Crystal record: Zn2LaCP (P4mm)

This crystal was derived from Mg2LaCP (P4mm; itself a randomly generated crystal) by replacing Mg by Zn.

Method
The geometry is from PBE (VASP, 520 eV cutoff) under symmetry constraints. Values from the machine-learned potential PET-OMAD-S follow a separate relaxation.

Computing times, on virtual CPUs of a shared server
Method | k-points | One run
PBE (VASP) | 9×9×6 | 2.1 min on 1 CPU
PET-OMAD-S | n/a | under 1 s on 1 CPU
One run is the wall time to compute the 5-atom cell from scratch, at fixed geometry with those k-points, plus any analysis of its bands, orbitals and charges, which differs between methods.

The density of states is a broadened average over interpolated bands, and can be 20% or more from the value at the Fermi level itself. The orbitals' densities at the program's own Fermi level add up to more than the PBE density of states. Two such values in three are over 10% too low, and some by half. The formation energy's elemental references include diamond-cubic C and orthorhombic P.

Properties
Method | Formation energy (eV/atom) | Volume per atom (Å³) | Bulk modulus (GPa) | Density of states at E_F (states/eV per atom)
PBE | −0.246 | 18.62 | n/a | 0.17
PET-OMAD-S | −0.228 | 17.70 | 93 | n/a

It has no band gap in PBE.

Stability
At 0 K, PET-OMAD-S finds no imaginary vibration in a supercell of 40 atoms.

Structure
The crystal is tetragonal (P4mm). Its primitive cell in extended XYZ format, in Å:
5
Lattice="3.9778 0 0 0 3.9778 0 0 0 5.8843" pbc="T T T"
C 1.989 1.989 3.268
Zn 1.989 0 2.661
Zn 0 1.989 2.661
P 0 0 0.777
La 1.989 1.989 5.727